Relaxed surfaces of SrTh2La5Al8O24 (P-4m2)

Miller indices refer to the conventional cell with roughly a = 7.6 Å, c = 7.6 Å. A slab's termination, or an adsorbate's site, needn't be the most stable one. Unless it was free, the lattice is the bulk crystal's, which may come from another functional.

A (110) slab (16 Al, 10 La, 48 O, 2 Sr and 4 Th atoms), relaxed in r2SCAN with the first 32 atoms held:
80
Lattice="7.6937 0 0 0 10.6353 0 0 0 25.9653" pbc="T T F"
Sr 0 0 11.663
Th 3.847 0 11.663
Al 1.913 2.647 11.662
O 3.847 2.637 11.663
Al 5.78 2.647 11.664
O 0 2.716 11.663
Th 0 5.318 11.663
La 3.847 5.318 11.663
O 0 7.919 11.663
Al 1.913 7.988 11.664
O 3.847 7.998 11.663
Al 5.78 7.988 11.662
O 5.702 1.165 12.828
O 1.883 4.171 12.81
O 5.811 6.464 12.81
O 1.992 9.471 12.828
O 5.792 3.843 13.138
O 1.901 6.792 13.138
O 1.941 1.491 13.154
O 5.752 9.145 13.154
Al 1.913 -0.001 14.31
O 3.847 0 14.3
Al 5.78 0.001 14.31
La 0.02 2.659 14.322
La 3.876 2.659 14.322
O 0 5.318 14.265
Al 1.913 5.318 14.334
O 3.847 5.318 14.344
Al 5.78 5.317 14.334
La 3.818 7.976 14.322
La 7.674 7.976 14.322
O 0 0 14.379
O 1.922 1.607 7.995
O 5.776 3.698 8
O 1.918 6.937 8
O 5.772 9.028 7.995
La 7.686 2.648 8.867
La 3.823 2.654 8.862
La 0.008 7.987 8.867
La 3.871 7.981 8.862
O 0 0 8.993
O 3.847 5.318 9.044
O 3.847 0 9.063
Al 1.896 0.179 9.107
Al 5.759 5.14 9.084
O 0 5.318 9.099
Al 1.935 5.495 9.084
Al 5.798 10.456 9.107
O 5.743 1.488 10.056
O 1.911 3.843 10.084
O 5.782 6.793 10.084
O 1.951 9.147 10.056
O 2.004 1.14 10.621
O 5.805 4.192 10.629
O 1.889 6.443 10.629
O 5.689 9.496 10.621
O 5.799 1.504 15.376
O 1.958 3.8 15.392
O 5.736 6.836 15.392
O 1.895 9.131 15.376
O 1.91 1.153 15.922
O 5.735 4.144 15.903
O 1.958 6.491 15.903
O 5.784 9.483 15.922
Al 5.8 2.495 16.875
Al 1.933 2.825 16.949
Al 5.761 7.81 16.949
Al 1.894 8.14 16.875
O 0.015 2.643 16.969
O 3.908 2.672 16.97
Th 3.847 5.318 17.024
O 3.786 7.963 16.97
O 7.679 7.993 16.969
Th 0 0 17.077
La 3.847 0 17.181
Sr 0 5.318 17.184
O 5.872 1.028 17.966
O 2.119 4.326 17.981
O 5.575 6.31 17.981
O 1.821 9.607 17.966

A (211) slab (32 Al, 20 La, 96 O, 4 Sr and 8 Th atoms), relaxed in r2SCAN with the first 52 atoms held:
160
Lattice="10.7586 0 0 -0.2452 13.1241 0 0 0 27.9918" pbc="T T F"
O 5.109 8.539 11.781
O 10.57 8.535 11.784
O 1.282 10.676 12.266
O 6.645 10.706 12.282
O 3.914 10.8 12.445
O 4.054 4.267 12.455
O 9.416 4.284 12.511
O 9.311 10.847 12.48
O 1.388 4.405 12.655
O 6.784 4.41 12.689
O 2.841 6.638 13.11
Al 0.059 3.188 13.217
Al 5.442 3.167 13.233
La 0.014 6.452 13.24
La 5.379 6.464 13.232
O 8.228 6.572 13.157
Al -0.06 9.738 13.246
Al 5.316 9.76 13.232
La -0.143 13.043 13.22
Sr 5.257 13.026 13.232
O 2.395 12.903 13.318
O 7.833 12.85 13.355
O 4.077 1.987 13.784
O 9.49 1.976 13.825
O 1.448 2.081 13.983
O 6.844 2.128 14.019
O 1.343 8.644 13.952
O 6.704 8.661 14.009
O 3.988 8.773 14.162
O 9.334 8.816 14.166
O 5.53 10.919 14.705
O 0.085 10.966 14.672
Al 2.826 0.974 14.767
Al 8.179 0.975 14.764
La 2.772 4.243 14.784
Th 8.13 4.26 14.773
Al 2.677 7.548 14.779
Al 8.082 7.545 14.779
La 2.614 10.834 14.765
Th 8.008 10.822 14.773
O 5.313 4.127 14.866
O 10.611 4.132 14.862
O 6.784 6.268 15.348
O 1.388 6.298 15.364
O 9.416 6.392 15.526
O 9.311 12.983 15.537
O 4.054 6.439 15.562
O 3.914 13.001 15.593
O 6.645 13.122 15.737
O 1.527 0.002 15.771
O 2.972 2.164 16.238
O 8.343 2.231 16.191
O 2.359 10.863 7.599
O 8.345 4.341 7.673
O 2.784 4.364 7.696
O 7.423 10.947 7.762
Al 7.827 9.234 8.114
Th 8.136 6.334 8.514
La 2.386 6.355 8.533
O 0.082 6.392 8.636
La 2.705 12.847 8.553
O 5.845 6.203 8.679
Th 7.902 12.821 8.685
Al 2.676 3.08 8.814
Al 8.126 3.087 8.829
Al 2.629 9.713 8.825
O 10.167 12.721 8.787
O 5.059 12.755 8.807
O 1.479 1.836 9.091
O 6.834 1.927 9.052
O 3.927 8.572 9.228
O 4.109 2.185 9.348
O 9.469 2.111 9.385
O 9.316 8.733 9.405
O 1.301 8.793 9.55
O 6.635 8.764 9.533
Al 0.079 0.978 10.021
Al 5.465 1.023 10.043
Al 5.361 7.483 9.979
La 5.348 4.337 10.112
Al -0.091 7.571 10.068
La 5.439 10.771 10.124
La 10.534 10.786 10.146
O 2.873 10.906 10.14
Sr -0.043 4.29 10.184
O 8.14 11.119 10.171
O 2.511 4.088 10.309
O 7.853 4.172 10.257
O 3.965 6.334 10.656
O 9.295 6.396 10.718
O 1.215 12.986 10.865
O 6.622 13.089 10.881
O 6.663 6.499 11.05
O 1.367 6.555 10.962
O 4.034 0.156 11.079
O 9.509 0.131 11.177
O 5.601 2.261 11.547
O 0.365 2.181 11.594
La 8.017 8.62 11.637
Th 2.747 2.022 11.735
La 8.106 2.065 11.736
Al 2.669 5.372 11.688
Al 8.053 5.406 11.714
Al 2.593 11.93 11.696
Th 2.657 8.633 11.766
Al 7.954 11.977 11.751
La 5.501 2.13 16.349
La 0.099 2.158 16.347
Al 5.451 5.321 16.305
Al 0.106 5.364 16.347
Sr 0.007 8.644 16.316
O 7.861 8.578 16.347
Al -0.094 11.887 16.315
Al 5.301 11.906 16.298
O 2.543 8.523 16.436
La 5.354 8.674 16.494
O 9.267 10.74 16.793
O 1.413 4.109 16.917
O 6.871 4.186 16.884
O 3.914 10.783 16.859
O 1.256 10.888 17.143
O 6.649 10.872 17.086
O 9.548 4.36 17.247
O 4.127 4.341 17.274
O 5.593 6.457 17.69
O 0.411 6.476 17.842
Th 2.642 12.944 17.793
Al 8.033 9.715 17.945
O 10.469 12.89 17.899
O 5.078 12.97 17.88
La 7.968 12.987 17.857
Al 2.757 3.203 17.97
Al 8.168 3.276 17.998
La 7.927 6.535 17.999
Al 2.624 9.768 17.973
Th 3.063 6.453 18.143
O 1.533 1.837 18.508
O 6.861 2.009 18.503
O 9.419 8.605 18.589
O 3.999 8.695 18.581
O 9.58 2.099 18.741
O 6.668 8.71 18.725
O 4.155 2.057 18.772
O 1.325 8.838 18.988
Al 0.136 1.007 19.209
Al 5.549 1.059 19.209
Al 0.039 7.667 19.158
O 8.226 11.097 19.215
O 2.823 11.277 19.176
O 2.395 4.491 19.254
O 7.951 4.554 19.302
La 0.006 4.525 19.489
La -0.122 10.968 19.542
Sr 5.466 4.367 19.562
La 5.506 10.993 19.661
O 4.343 6.472 19.953
Al 5.1 8.112 19.996
O 10.471 6.491 20.362
O 5.681 13.075 20.442
O 0.056 12.982 20.458

A (112) slab (32 Al, 20 La, 96 O, 4 Sr and 8 Th atoms), relaxed in r2SCAN with the first 51 atoms held:
160
Lattice="10.6353 0 0 0 13.1264 0 0 0 27.9992" pbc="T T F"
La 7.976 4.627 11.699
O 5.318 11.127 11.709
La 2.659 11.185 11.691
O 1.147 0.376 12.315
O 9.471 6.908 12.302
O 6.482 0.425 12.413
O 4.171 6.986 12.38
O 9.161 0.121 12.522
O 1.491 6.673 12.534
O 3.827 0.131 12.563
O 6.792 6.71 12.557
La 0 2.456 13.234
O 2.681 2.456 13.234
Th 5.318 2.456 13.234
O 7.955 2.456 13.234
Al 5.318 5.734 13.249
Al -0.001 5.753 13.235
Sr 0 9.019 13.234
O 2.716 9.019 13.234
Th 5.318 9.019 13.234
O 7.919 9.019 13.234
Al -0.001 12.285 13.232
Al 5.318 12.304 13.219
O 3.827 4.78 13.904
O 9.161 4.791 13.946
O 6.792 11.328 13.91
O 1.491 11.365 13.933
O 6.482 4.486 14.054
O 4.171 11.052 14.087
O 1.147 4.536 14.152
O 9.471 11.13 14.165
O 0 0.284 14.805
La 2.659 0.318 14.815
O 5.318 0.319 14.779
La 7.976 0.284 14.768
Al 2.671 3.588 14.801
Al 7.965 3.59 14.8
O 0 6.818 14.826
La 2.659 6.853 14.776
O 5.318 6.911 14.758
La 7.976 6.876 14.808
Al 2.647 10.14 14.784
Al 7.988 10.141 14.783
O 4.153 2.599 15.419
O 6.464 9.193 15.431
O 9.489 2.678 15.497
O 1.165 9.243 15.53
O 3.843 8.939 15.638
O 1.475 2.401 15.674
O 6.808 2.365 15.651
O 9.145 8.949 15.68
O 2.681 0.195 7.524
O 2.856 6.742 7.52
O 8.01 6.706 7.5
O 7.703 0.195 7.55
La 7.65 2.211 8.433
La 2.925 8.749 8.448
La 7.89 8.694 8.44
La 2.724 2.173 8.452
O 5.277 2.213 8.665
O 10.564 8.607 8.745
O 5.357 8.757 8.664
O 0.087 1.993 8.757
Al 2.609 5.6 8.757
Al 7.938 5.552 8.751
Al 2.71 12.144 8.759
Al 7.975 12.173 8.779
O 6.476 4.707 9.207
O 1.113 4.78 9.166
O 4.1 11.217 9.23
O 9.481 11.369 9.193
O 9.123 4.361 9.279
O 1.439 11.062 9.316
O 3.798 4.453 9.365
O 6.816 11.017 9.405
Al 5.296 3.474 10.026
Al 10.628 3.465 9.964
Al 5.323 10.054 10.018
Al 10.63 10.05 9.972
O 2.59 0.238 10.133
Sr 5.317 0.175 10.148
O 8.041 0.257 10.144
La 5.305 6.767 10.137
O 8.051 6.758 10.135
Th 10.614 0.271 10.178
O 2.599 6.783 10.154
Th 0.022 6.9 10.189
O 1.519 2.563 10.804
O 6.824 2.572 10.828
O 3.843 9.095 10.841
O 9.114 9.114 10.793
O 9.504 2.267 11.042
O 1.179 8.854 10.985
O 4.16 2.332 11.097
O 6.475 8.852 11.071
O 10.621 4.639 11.626
O 0.001 11.241 11.605
Al 2.677 1.36 11.68
Al 7.964 1.359 11.68
La 2.651 4.571 11.672
O 5.303 4.59 11.69
Al 2.653 7.935 11.698
Al 7.982 7.918 11.697
La 7.987 11.108 11.69
Al 5.293 1.407 16.339
Sr 5.312 4.698 16.326
Th 0.027 4.772 16.326
Al 5.31 7.904 16.3
Al 0.014 8.005 16.343
O 2.553 11.292 16.344
O 8.064 11.274 16.349
Al 0 1.44 16.369
O 2.523 4.696 16.368
O 8.073 4.676 16.405
Th 10.629 11.335 16.351
La 5.323 11.267 16.485
O 3.838 0.414 16.97
O 9.154 0.455 16.997
O 6.822 6.96 16.975
O 1.497 7.059 17.008
O 4.159 6.697 17.148
O 6.456 0.203 17.199
O 9.535 6.702 17.22
O 1.136 0.217 17.263
O 10.574 2.712 17.76
O 5.314 8.898 17.817
O 5.3 2.52 17.869
La 7.983 2.487 17.864
La 2.748 9.139 17.895
O 10.589 9.143 17.856
La 7.845 9.159 17.905
Al 7.955 5.808 18.017
Al 2.675 5.874 17.994
Al 2.705 12.385 18.022
La 2.56 2.5 18.082
Al 7.966 12.437 18.052
O 1.104 5.023 18.609
O 4.118 11.278 18.565
O 9.462 11.452 18.647
O 6.469 4.891 18.746
O 6.759 11.148 18.697
O 3.78 4.583 18.85
O 1.447 11.186 18.819
O 9.148 4.606 18.959
Al 5.25 3.72 19.221
Al 0.028 3.761 19.243
O 7.758 0.649 19.339
O 2.949 7.22 19.32
O 7.956 7.176 19.308
Al 0.008 10.284 19.254
O 2.925 0.543 19.35
Th 5.271 7.145 19.361
Th 5.357 0.513 19.566
La 10.374 7.116 19.557
Sr 0.284 0.381 19.767
Al 5.414 10.74 19.994
O 0.802 2.607 20.204
O 5.364 2.51 20.443
O 5.44 8.997 20.368
O 10.462 9.117 20.478

A (100) slab (16 Al, 10 La, 48 O, 2 Sr and 4 Th atoms), relaxed in r2SCAN with the first 30 atoms held:
80
Lattice="7.5203 0 0 0 7.6937 0 0 0 30.7083" pbc="T T F"
O 3.76 1.901 12.019
O 0 5.702 12.046
Sr 0 0 13.693
O 1.647 1.992 13.693
O 5.873 1.992 13.693
Th 0 3.847 13.693
La 3.76 3.818 13.693
O 2.108 5.752 13.693
O 5.412 5.752 13.693
La 3.76 7.674 13.693
O 0 5.702 15.34
O 3.76 1.901 15.368
O 1.921 0 15.614
O 5.6 0 15.614
Al 1.872 1.913 15.564
Al 5.648 1.913 15.564
O 1.865 3.847 15.558
O 5.656 3.847 15.558
Al 1.871 5.78 15.566
Al 5.649 5.78 15.566
O 0 1.941 15.801
O 3.76 5.811 15.832
La 0 0.02 17.453
Th 3.76 0 17.453
O 2.138 1.883 17.453
O 5.382 1.883 17.453
La 3.76 3.847 17.453
La 0 3.876 17.453
O 1.675 5.792 17.453
O 5.846 5.792 17.453
O 0 5.81 7.99
Al 1.802 1.946 8.14
Al 5.719 1.946 8.14
O 1.901 3.831 8.145
O 5.62 3.831 8.145
Al 1.843 5.752 8.133
Al 5.678 5.752 8.133
O 1.967 0.028 8.195
O 5.553 0.028 8.195
O 0 1.9 8.236
O 3.76 5.802 8.236
La 0 3.888 9.829
La 3.76 3.873 9.828
La 0 7.669 9.837
Th 3.76 7.67 9.808
O 2.138 1.912 9.951
O 5.383 1.912 9.951
O 1.734 5.774 9.974
O 5.786 5.774 9.974
O 0 1.971 11.593
O 3.76 5.796 11.599
O 1.916 0.003 11.804
O 5.605 0.003 11.804
Al 1.87 1.911 11.81
Al 5.65 1.911 11.81
Al 1.883 5.783 11.824
Al 5.637 5.783 11.824
O 1.853 3.849 11.901
O 5.667 3.849 11.901
O 0 1.801 19.083
O 3.76 5.737 19.071
O 1.694 3.86 19.205
O 5.827 3.86 19.205
Al 1.875 5.75 19.339
Al 5.646 5.75 19.339
O 2.051 0.014 19.376
O 5.469 0.014 19.376
Al 1.895 1.956 19.38
Al 5.625 1.956 19.38
O 0 5.883 19.465
O 3.76 2.091 19.616
Th 0 3.97 21.057
Sr 0 0.142 21.166
O 1.515 2.225 21.223
O 6.005 2.225 21.223
O 1.884 5.597 21.254
O 5.636 5.597 21.254
La 3.76 7.114 21.372
La 3.76 3.004 21.863
O 3.76 1.088 22.747

A (100) slab (32 Al, 20 La, 96 O, 4 Sr and 8 Th atoms), relaxed in r2SCAN:
160
Lattice="7.5203 0 0 0 15.3874 0 0 0 30.6806" pbc="T T F"
La 3.76 3.599 7.763
Sr 0 0.26 7.882
O 1.535 2.329 7.856
O 5.986 2.329 7.856
Th 0 4.004 7.894
O 2.208 5.488 7.892
O 5.312 5.488 7.892
La 3.76 7.351 7.939
O 3.76 9.521 9.309
O 0 13.532 9.383
O 3.76 1.989 9.548
O 0 5.672 9.538
Al 1.881 1.933 9.676
Al 5.639 1.933 9.676
Al 1.868 5.756 9.718
Al 5.652 5.756 9.718
O 1.99 7.707 9.661
O 5.53 7.707 9.661
Al 1.912 9.665 9.746
Al 5.608 9.665 9.746
O 1.886 15.368 9.676
O 5.635 15.368 9.676
O 1.894 11.541 9.836
O 5.626 11.541 9.836
Al 1.829 13.427 9.764
Al 5.691 13.427 9.764
O 1.871 3.854 9.922
O 5.649 3.854 9.922
O 0 9.598 9.875
O 3.76 13.504 9.902
O 0 1.908 9.985
O 3.76 5.84 10.052
La 0 7.731 11.443
Th 3.76 15.377 11.37
La 0 11.55 11.467
La 3.76 11.569 11.49
La 0 0.041 11.564
O 2.152 1.789 11.593
O 5.368 1.789 11.593
La 3.76 3.8 11.583
La 0 3.888 11.605
O 1.662 5.898 11.607
O 5.859 5.898 11.607
Th 3.76 7.661 11.608
O 2.169 9.526 11.574
O 5.351 9.526 11.574
O 1.663 13.528 11.588
O 5.858 13.528 11.588
O 0 1.963 13.231
O 3.76 5.818 13.216
O 0 9.653 13.179
O 3.76 13.514 13.163
O 1.887 3.844 13.429
O 5.633 3.844 13.429
O 1.88 11.535 13.436
O 5.641 11.535 13.436
Al 1.876 1.893 13.472
Al 5.644 1.893 13.472
Al 1.868 5.786 13.478
Al 5.652 5.786 13.478
O 1.917 7.7 13.479
O 5.604 7.7 13.479
Al 1.871 9.608 13.461
Al 5.649 9.608 13.461
Al 1.88 13.475 13.455
Al 5.641 13.475 13.455
O 1.897 15.38 13.491
O 5.623 15.38 13.491
O 3.76 1.917 13.718
O 0 5.654 13.733
O 3.76 9.581 13.691
O 0 13.361 13.701
Sr 0 0.005 15.348
O 1.62 2.05 15.348
O 5.901 2.05 15.348
O 2.116 5.692 15.348
O 5.404 5.692 15.348
Sr 0 7.699 15.333
O 1.62 9.744 15.333
O 5.901 9.744 15.333
La 3.76 11.491 15.32
Th 0 11.551 15.303
O 2.116 13.386 15.333
O 5.404 13.386 15.333
La 3.76 15.346 15.299
La 3.76 3.797 15.36
Th 0 3.857 15.378
La 3.76 7.652 15.382
O 0 13.348 16.948
O 3.76 1.888 16.99
O 0 5.667 16.979
O 3.76 9.611 16.962
O 1.917 0.007 17.201
O 5.604 0.007 17.201
Al 1.871 1.914 17.219
Al 5.649 1.914 17.219
O 1.88 3.841 17.244
O 5.641 3.841 17.244
Al 1.88 5.781 17.226
Al 5.641 5.781 17.226
O 1.897 7.687 17.19
O 5.623 7.687 17.19
Al 1.876 9.587 17.209
Al 5.644 9.587 17.209
Al 1.868 13.48 17.203
Al 5.652 13.48 17.203
O 1.887 11.537 17.252
O 5.633 11.537 17.252
O 0 9.657 17.45
O 0 1.96 17.501
O 3.76 5.82 17.517
O 3.76 13.511 17.465
O 2.169 1.832 19.106
O 5.351 1.832 19.106
O 1.663 5.834 19.093
O 5.858 5.834 19.093
La 0 7.735 19.116
O 2.152 9.482 19.087
O 5.368 9.482 19.087
La 3.76 11.494 19.097
La 0 11.581 19.076
O 1.662 13.592 19.074
O 5.859 13.592 19.074
Th 3.76 15.355 19.072
La 0 0.037 19.238
La 0 3.856 19.214
La 3.76 3.875 19.191
Th 3.76 7.684 19.311
O 3.76 13.534 20.628
O 0 9.602 20.696
O 0 1.904 20.805
O 1.894 3.847 20.844
O 5.626 3.847 20.844
O 3.76 5.81 20.779
O 1.871 11.547 20.759
O 5.649 11.547 20.759
Al 1.912 1.972 20.934
Al 5.608 1.972 20.934
Al 1.829 5.733 20.916
Al 5.691 5.733 20.916
O 1.99 0.014 21.02
O 5.53 0.014 21.02
O 1.886 7.675 21.005
O 5.635 7.675 21.005
Al 1.881 9.627 21.005
Al 5.639 9.627 21.005
Al 1.868 13.45 20.963
Al 5.652 13.45 20.963
O 3.76 9.683 21.132
O 0 13.366 21.143
O 0 5.838 21.298
O 3.76 1.828 21.372
La 3.76 15.045 22.742
Sr 0 7.954 22.799
O 1.535 10.022 22.825
O 5.986 10.022 22.825
Th 0 11.698 22.786
O 2.208 13.181 22.789
O 5.312 13.181 22.789
La 3.76 11.293 22.918
